Relaxed structures: amorphous Sn51In29Si20 oxide

A learned potential made each cell by melting and quenching, and DFT then relaxed it at 0 K.

A cell of the glass, with its volume free (In10O65Si7Sn18), relaxed in r2SCAN+rVV10:
100
Lattice="11.0226 0 0 0 11.0226 0 0 0 11.0226" pbc="T T T"
Si 1.075 7.452 0.144
O 2.149 2.378 0.197
O 8.54 6.096 0.215
O 4.773 1.62 0.435
O 3.978 4.968 0.58
O 2.524 7.035 0.848
O 7.094 0.658 1.091
Sn 9.833 4.803 1.097
In 7.62 8.095 1.068
O 10.961 6.99 1.187
O 0.834 4.349 1.418
O 5.834 7.098 1.387
O 3.377 9.822 1.572
O 8.141 3.754 1.996
In 5.012 0.313 2.097
Sn 1.69 2.509 2.132
Sn 2.498 5.453 2.076
Sn 7.867 1.841 2.494
O 6.456 9.493 2.451
O 8.941 8.284 2.641
O 0.379 9.383 2.552
O 2.813 0.934 2.656
O 9.093 0.395 2.921
O 9.55 5.692 2.916
O 3.019 3.762 3.041
O 11.005 2.293 3.126
Sn 10.802 7.562 3.154
O 3.854 6.286 3.32
Sn 1.996 10.194 3.271
O 6.05 1.714 3.381
O 1.209 6.067 3.53
In 5.516 7.585 3.452
Sn 8.178 9.831 3.643
O 6.159 5.173 3.829
Sn 8.083 4.765 3.888
O 8.557 2.785 4.344
O 2.075 8.553 4.386
Si 10.23 2.493 4.534
Sn 4.318 4.757 4.585
O 4.671 9.157 4.702
O 7.199 8.139 4.752
O 1.708 0.316 4.889
O 7.154 10.869 5.006
O 10.559 7.079 5.118
O 10.673 3.889 5.231
O 9.519 9.58 5.242
O 10.191 1.214 5.484
In 6.298 1.666 5.537
O 4.57 2.901 5.485
Sn 0.895 5.585 5.461
O 8.299 5.45 5.737
O 2.635 4.502 5.801
O 4.627 6.575 5.766
Sn 3.246 8.305 5.933
In 8.81 7.555 6.131
Sn 6.181 9.461 6.064
Si 9.844 10.849 6.245
Si 1.593 0.151 6.458
O 5.354 0.17 6.761
O 1.972 6.991 6.773
O 2.74 10.147 7.043
O 0.224 10.502 7.01
O 7.075 2.72 7.13
Sn 3.367 3.062 7.121
O 1.811 1.623 7.186
In 9.405 4.447 7.224
O 8.672 0.047 7.29
O 0.409 5.031 7.329
O 7.38 8.543 7.448
O 4.695 8.693 7.452
O 5.057 4.422 7.668
In 5.179 6.591 7.756
O 9.455 6.707 7.958
Si 6.47 3.759 8.18
O 9.935 2.815 8.257
O 7.619 4.886 8.429
Sn 4.293 10.657 8.369
Sn 1.807 5.808 8.463
O 3.97 1.747 8.606
O 2.484 3.865 8.807
In 8.022 10.131 8.903
O 3.57 6.422 9.112
In 1.652 1.499 9.391
Sn 8.142 6.682 9.387
O 6.029 10.731 9.435
O 6.135 6.763 9.591
O 8.312 1.211 9.734
Si 9.701 2.14 9.686
O 6.062 3.228 9.697
O 10.832 1.008 9.948
O 0.708 6.56 9.88
O 2.931 10.807 9.909
O 8.312 8.591 10.214
Sn 6.453 1.403 10.417
O 4.178 8.712 10.406
In 3.916 3.261 10.453
O 1.426 9.001 10.849
O 9.652 3.279 10.858
Sn 4.534 6.801 10.902
Si 2.956 9.576 11.017

A cell of the glass, with its volume free (In10O65Si7Sn18), relaxed in r2SCAN+rVV10:
100
Lattice="10.8678 0 0 0 10.8678 0 0 0 10.8678" pbc="T T T"
In 6.779 8.227 0.239
Sn 8.708 0.441 0.432
Sn 4.915 4.862 0.532
O 3.77 3.29 0.727
O 6.826 4.101 0.681
O 10.688 7.579 0.692
O 2.788 8.285 0.677
O 5.128 0.893 0.985
O 0.713 3.36 1.042
In 0.327 5.5 1.073
O 5.717 6.675 1.198
O 9.043 2.233 1.325
In 0.886 9.358 1.381
O 5.422 9.184 1.552
O 3.389 5.709 1.771
O 10.235 10.854 1.754
O 9.126 5.395 1.946
O 7.478 10.671 1.945
Sn 4.133 7.586 2.006
Si 5.826 10.719 2.013
In 8.022 3.558 2.437
In 0.121 1.986 2.491
O 8.031 7.912 2.461
O 2.073 10.745 2.566
Si 8.214 6.379 2.908
O 1.05 5.53 3.114
In 3.619 1.335 3.216
O 6.912 5.424 3.177
In 9.033 9.682 3.186
O 1.997 2.636 3.324
O 4.542 3.407 3.291
Sn 2.82 4.539 3.34
O 0.217 8.799 3.337
O 5.33 0.253 3.463
O 3.404 8.37 3.659
O 9.946 3.29 3.916
O 4.324 5.894 4.25
O 7.218 3.042 4.295
Sn 1.834 9.575 4.256
O 8.94 6.336 4.4
Sn 5.726 4.441 4.537
O 8.973 0.622 4.563
In 0.069 5.115 4.892
O 3.175 0.153 5.072
O 8.884 8.897 5.177
O 0.722 0.107 5.363
O 2.223 4.661 5.419
Sn 8.812 2.553 5.463
In 3.865 7.473 5.555
Si 9.021 7.35 5.697
O 10.577 7.039 6.021
O 2.031 8.365 5.971
O 4.502 3.296 6.057
Si 2.098 0.68 6.174
Sn 9.665 10.51 6.198
O 2 2.287 6.268
O 6.409 5.063 6.298
O 5.633 8.421 6.36
Si 2.918 3.593 6.472
O 9.88 4.198 6.452
O 7.289 2.386 6.931
O 8.084 7.099 6.938
O 9.79 1.53 6.988
O 4.234 6.374 7.283
O 7.927 10.511 7.391
O 2.315 0.061 7.612
Sn 5.837 3.574 7.643
Sn 6.243 6.747 7.603
Sn 0.719 7.917 7.569
O 10.772 9.743 7.617
Sn 6.066 9.826 7.708
O 1.09 5.836 7.798
O 5.23 0.67 7.967
O 3.083 3.995 8.034
Sn 10.585 4.309 8.344
Sn 8.296 1.416 8.451
O 6.736 5.155 8.758
Sn 2.904 5.902 8.777
O 0.809 2.799 8.948
O 10.173 7.626 8.945
O 2.407 7.949 8.869
In 0.885 0.598 8.951
O 8.754 3.336 8.969
O 6.356 8.294 8.976
O 5.314 2.923 9.407
O 9.814 0.761 9.667
O 4.162 9.841 9.797
Sn 4.701 1.034 9.902
O 4.52 6.011 9.867
O 7.149 0.738 9.985
O 2.702 1.364 10.07
O 10.066 5.131 10.106
Si 2.794 9.05 10.063
Sn 8.098 4.806 10.197
O 1.383 9.872 10.261
O 1.855 5.198 10.362
Si 9.555 7.814 10.384
Sn 2.107 3.203 10.496
O 8.218 6.812 10.534
O 8.719 9.21 10.781

A cell of the glass, with its volume free (In10O65Si7Sn18), relaxed in r2SCAN+rVV10:
100
Lattice="10.9046 0 0 0 10.9046 0 0 0 10.9046" pbc="T T T"
Si 3.144 3.943 0.042
O 5.481 7.764 0.138
In 3.802 9.1 0.147
O 4.357 2.844 0.161
Sn 6.446 3.381 0.17
Sn 9.547 9.957 0.344
O 10.899 2.247 0.581
O 8.493 3.153 0.627
O 2.312 0.766 0.746
Si 10.066 3.647 0.727
O 7.662 9.05 0.895
O 2.175 8.292 1.025
O 10.401 8.362 1.041
Sn 4.351 1.011 1.141
O 6.267 1.665 1.314
O 2.213 3.765 1.327
In 5.238 6.041 1.37
Sn 8.182 1.364 1.809
O 0.821 6.36 1.943
O 9.994 0.212 2.004
O 6.162 4.299 1.963
O 4.77 9.944 2.01
O 10.3 4.21 2.2
In 1.249 1.129 2.584
O 6.825 7.115 2.559
Sn 0.839 8.282 2.627
Sn 6.431 9.101 2.776
O 3.625 1.516 2.894
Sn 1.728 4.858 2.859
O 3.633 5.823 2.947
O 7.566 10.753 2.975
O 1.563 10.094 3.263
O 8.409 2.537 3.437
O 1.283 2.933 3.613
O 9.886 8.342 3.7
Sn 10.196 3.335 4.001
In 6.61 3.884 3.988
In 9.368 10.373 4.03
Sn 8.298 7.098 4.194
Si 4.34 1.721 4.319
O 4.456 8.003 4.328
O 5.965 1.802 4.379
O 0.399 5.121 4.363
O 8.418 5.102 4.384
Si 4.274 6.366 4.409
O 1.627 7.739 4.379
O 10.709 1.108 4.509
O 7.33 8.752 4.587
O 5.681 5.636 4.693
In 2.92 9.359 4.729
O 3.919 3.205 4.795
O 3.929 0.397 5.197
O 3.146 5.819 5.491
O 8.423 0.143 5.742
In 0.806 6.476 5.8
O 9.903 3.273 5.995
O 9.488 6.705 6.11
O 7.089 3.504 6.187
In 6.881 1.484 6.318
Sn 3.123 4.013 6.397
In 0.248 1.634 6.534
Sn 8.604 4.754 6.477
O 2.315 2.141 6.74
O 2.272 9.983 6.654
O 1.351 4.694 7.019
Sn 3.465 0.576 7.236
Si 8.869 10.411 7.183
O 10.528 10.572 7.23
O 1.669 7.604 7.284
O 8.486 8.896 7.363
O 7.254 6.034 7.453
O 5.401 0.614 7.586
O 4.551 3.847 7.729
O 8.072 0.613 8.065
O 4.168 6.665 8.113
O 9.681 5.205 8.177
Sn 8.951 7.186 8.204
Sn 1.047 9.487 8.338
Sn 5.617 5.341 8.395
Si 2.667 7.077 8.475
O 0.058 2.362 8.563
O 2.265 0.293 8.834
Sn 0.537 4.334 8.803
O 10.614 8.043 9.095
O 1.728 6.017 9.331
O 2.668 8.509 9.308
O 6.648 9.377 9.338
Sn 6.561 0.446 9.444
O 6.569 2.41 9.377
O 2.181 3.335 9.721
O 8.027 7.251 9.953
O 0.118 10.541 9.987
Sn 1.168 1.439 10.078
O 6.357 5.159 10.197
O 4.721 0.007 10.356
Si 6.954 8.318 10.508
O 10.595 4.794 10.597
O 8.248 0.501 10.809
O 3.789 5.403 10.852
In 0.691 7 10.86

A cell of the glass, with its volume free (In10O63Si7Sn17), relaxed in r2SCAN+rVV10:
97
Lattice="10.7175 0 0 0 10.7175 0 0 0 10.7175" pbc="T T T"
O 7.598 7.015 0.086
O 4.7 0.59 0.204
O 8.707 4.819 0.189
O 7.715 0.994 0.288
Sn 3.054 5.646 0.263
In 10.705 9.278 0.327
O 5.905 3.243 0.408
Si 9.158 1.59 0.5
Si 9.07 6.375 0.557
Si 7.206 8.416 0.946
O 3.39 7.48 1.038
O 10.309 0.564 1.108
O 1.213 5.144 1.057
O 8.696 9.013 1.183
O 9.374 2.714 1.724
Si 4.571 0.506 1.876
O 1.46 2.665 1.949
O 3.506 9.971 1.888
O 3.674 4.813 2.074
Sn 5.19 3.525 2.216
O 6.351 5.296 2.158
O 9.222 6.353 2.189
O 0.451 8.627 2.239
In 8.329 4.368 2.443
O 4.044 1.915 2.536
O 6.756 8.065 2.461
O 5.945 0.106 2.578
In 2.46 8.29 2.808
Sn 0.027 1.574 2.912
Sn 1.81 4.448 2.929
O 6.797 3.023 3.296
In 9.297 8.29 3.293
Sn 5.86 6.616 3.597
O 1.731 6.272 3.71
O 1.304 0.479 3.843
O 4.506 8.008 3.897
O 9.165 1.422 4.1
O 0.433 3.38 4.145
In 5.879 9.637 4.22
O 8.026 9.745 4.362
O 3.034 3.742 4.512
O 8.815 4.31 4.519
In 2.635 1.628 4.797
O 5.195 5.186 4.847
O 7.449 6.913 4.789
O 2.039 8.699 4.767
O 4.089 0.173 5.096
Si 8.496 0.393 5.131
Sn 7.104 3.193 5.241
O 10.097 7.97 5.219
Si 10.22 3.985 5.357
Sn 1.174 7.012 5.508
O 7.127 1.213 5.637
Si 4.197 4.167 5.591
O 5.104 2.805 5.732
O 0.277 5.249 6.004
Sn 3.315 9.285 6.21
O 5.486 9.259 6.341
O 9.326 0.111 6.46
O 9.722 2.976 6.541
O 3.106 7.248 6.549
O 2.258 2.204 6.731
O 7.297 4.428 6.722
Sn 7.754 6.39 6.694
O 1.262 9.923 6.789
In 5.255 0.842 6.882
O 3.72 4.643 7.113
Sn 10.053 9.135 7.063
O 0.53 7.512 7.445
O 8.28 8.208 7.507
O 6.124 6.682 7.84
O 3.536 10.551 7.813
Sn 4.086 6.492 8.123
O 9.048 5.616 8.192
Sn 3.035 2.945 8.341
In 6.375 8.86 8.312
O 6.555 0.209 8.448
Sn 9.221 3.543 8.377
O 4.883 2.272 8.457
Sn 1.628 10.643 8.587
Sn 0.299 6.144 8.782
O 0.429 4.181 8.867
O 4.341 8.355 8.895
O 7.386 3.198 9.024
O 10.432 9.879 9.004
O 2.281 6.348 9.212
O 1.822 1.676 9.406
Sn 6.199 1.608 9.866
O 9.844 2.256 9.888
O 4.798 5.724 9.897
In 6.685 4.945 10.038
O 2.952 3.804 10.125
O 2.041 9.552 10.233
O 10.274 7.072 10.415
In 0.989 3.145 10.705
O 6.075 9.03 10.693
Sn 3.958 9.159 10.698

A cell of the glass, with its volume free (In10O65Si7Sn18), relaxed in r2SCAN+rVV10:
100
Lattice="10.7902 0 0 0 10.7902 0 0 0 10.7902" pbc="T T T"
O 8.595 4.737 0.046
O 2.846 2.079 0.135
Sn 8.033 6.705 0.08
In 4.888 1.481 0.158
O 7.533 8.604 0.227
O 5.758 3.48 0.254
O 9.775 0.206 0.448
Sn 2.469 4.041 0.362
O 1.613 7.771 0.511
O 6.256 0.075 0.619
O 8.158 2.186 0.821
O 4.993 8.37 0.76
Si 6.338 9.352 1.023
O 1.954 10.319 1.037
O 0.853 5.138 1.111
In 0.186 9.226 1.175
Si 9.429 1.481 1.438
Sn 7.352 3.925 1.413
O 0.06 2.322 1.5
O 6.701 5.923 1.527
O 3.492 5.509 1.567
O 9.421 6.828 1.601
Sn 2.101 1.286 1.931
Sn 4.99 6.757 2.075
Sn 1.819 6.707 2.221
O 4.146 1.47 2.282
O 2.292 3.336 2.436
Sn 0.029 4.057 2.632
O 9.122 9.182 2.595
O 6.417 9.276 2.679
O 3.42 7.764 2.906
O 9.209 1.013 2.982
O 6.054 3.621 3.036
O 8.723 3.928 2.975
Si 9.607 7.655 2.977
O 0.442 8.038 2.967
Sn 4.126 3.069 3.491
O 1.21 0.604 3.663
O 0.864 5.599 3.664
Sn 7.882 10.289 3.726
O 5.661 7.034 3.991
O 6.846 1.176 4.169
O 8.951 7.084 4.307
In 4.677 8.919 4.324
O 0.183 3.211 4.428
O 4.5 0.171 4.5
Sn 7.398 3.146 4.522
Sn 10.401 1.313 4.832
O 4.055 4.671 4.832
O 2.915 2.388 4.947
O 2.573 9.109 5.192
O 9.25 10.48 5.246
O 6.572 9.75 5.31
O 7.184 4.96 5.394
In 2.567 0.378 5.457
Si 5.788 0.664 5.548
O 5.489 2.46 5.593
In 0.809 4.907 5.607
Sn 5.374 5.973 5.652
O 8.848 2.531 5.76
Sn 8.496 6.443 6.117
O 2.037 6.522 6.262
O 4.246 7.709 6.435
Si 2.554 8.047 6.411
O 0.82 1.142 6.455
Sn 3.796 3.225 6.54
O 7.05 0.885 6.772
O 10.013 5.469 6.827
O 6.729 7.089 6.759
O 4.698 0.183 6.851
O 9.318 8.196 6.936
In 8.015 9.808 6.973
O 1.94 4.04 7.095
O 4.765 4.889 7.371
O 1.609 8.68 7.599
Sn 8.208 2.189 7.726
O 3.162 1.933 7.9
Sn 1.211 2.282 8.219
O 7.368 3.88 8.241
O 9.988 2.921 8.252
In 2.708 5.766 8.3
Sn 10.703 7.782 8.34
Si 5.235 0.156 8.406
In 5.56 7.771 8.429
O 6.349 9.663 8.387
O 8.93 0.355 8.552
O 5.786 1.597 8.972
O 0.864 6.218 9.01
O 3.667 7.469 9.108
Sn 5.738 4.373 9.242
O 9.14 6.728 9.198
O 0.732 0.722 9.33
In 10.08 4.769 9.269
O 4.122 10.488 9.524
Si 10.134 0.018 9.6
O 6.36 6.245 9.62
O 1.105 3.69 9.703
O 3.743 4.553 9.667
O 10.397 9.193 9.745
In 3.117 8.968 10.493

A cell of the glass, with its volume free (In10O65Si7Sn18), relaxed in r2SCAN+rVV10:
100
Lattice="11.0194 0 0 0 11.0194 0 0 0 11.0194" pbc="T T T"
O 3.602 9.613 0.005
O 1.754 5.653 0.322
Sn 2.966 7.726 0.472
Sn 0.788 10.251 0.455
O 8.238 2.187 0.606
Sn 10.871 5.069 0.58
O 4.231 4.584 0.965
O 7.679 8.789 1.122
In 3.976 0.531 1.266
O 7.247 4.398 1.285
Si 8.811 9.953 1.34
O 10.887 0.964 1.425
O 4.73 7.434 1.495
O 10.319 9.146 1.462
O 2.569 2.336 1.596
Sn 5.814 5.745 1.62
Si 8.384 3.331 1.77
O 9.922 3.793 1.773
O 5.367 2.231 1.866
O 2.112 10.744 1.906
O 5.482 10.536 2.144
O 2.193 7.653 2.337
O 10.74 6.042 2.395
O 8.519 10.862 2.59
Sn 3.875 3.468 2.691
Sn 1.255 1.42 2.795
O 7.119 6.822 2.789
In 5.998 8.716 2.863
Sn 0.195 7.835 3.028
In 6.785 0.819 3.15
O 7.967 2.699 3.179
O 2.279 4.678 3.269
O 4.877 5.116 3.349
Sn 3.197 6.421 3.787
O 0.591 9.547 3.813
O 0.19 2.641 3.983
O 3.659 2.085 4.119
In 0.298 4.724 4.131
O 4.742 7.671 4.25
O 9.53 7.77 4.256
O 6.684 10.037 4.437
Sn 8.062 6.39 4.491
O 9.196 4.763 4.646
O 1.256 6.824 4.605
O 1.531 0.687 4.699
O 6.177 2.088 4.782
Sn 7.808 3.278 5.144
Si 1.205 10.168 5.135
Si 4.646 1.953 5.425
O 6.68 5.12 5.422
O 8.957 1.703 5.531
Sn 10.859 1.553 5.737
O 2.486 9.438 5.745
O 3.502 6.06 5.847
O 7.299 7.634 5.89
O 4.67 0.453 6.038
Sn 5.405 6.821 6.02
In 9.481 8.832 6.065
O 10.952 10.465 6.136
O 0.85 4.651 6.211
Sn 6.244 10.282 6.329
O 4.371 3.149 6.447
Sn 1.551 6.482 6.669
O 4.873 8.737 6.759
O 8.228 10.215 6.801
O 10.884 7.665 7.028
O 7.309 2.939 7.097
Si 3.28 9.131 7.13
O 0.593 2.002 7.423
In 5.592 3.911 7.834
O 2.575 7.829 7.757
O 9.549 4.035 7.855
O 5.568 6.111 8.001
Sn 0.517 3.839 8.157
O 3.337 10.303 8.215
O 6.329 10.823 8.345
Si 8.382 3.059 8.354
O 1.02 5.806 8.592
O 8.952 1.595 8.897
In 8.377 10.535 8.856
O 2.276 3.424 8.986
In 10.97 7.547 9.138
O 9.068 8.558 9.11
O 7.352 3.641 9.446
Si 5.372 6.853 9.465
O 5.757 8.416 9.471
Sn 4.802 10.246 9.516
O 4.815 3.772 9.682
O 0.313 0.284 9.901
O 3.83 6.562 9.98
O 10.827 3.468 10.282
Sn 3.093 4.562 10.287
O 5.017 0.924 10.509
O 6.421 6.238 10.589
O 9.827 6.383 10.569
In 8.088 7.502 10.595
Sn 10.018 1.624 10.707
O 1.21 8.423 10.661
In 6.147 2.721 10.928
O 8.893 10.767 10.92
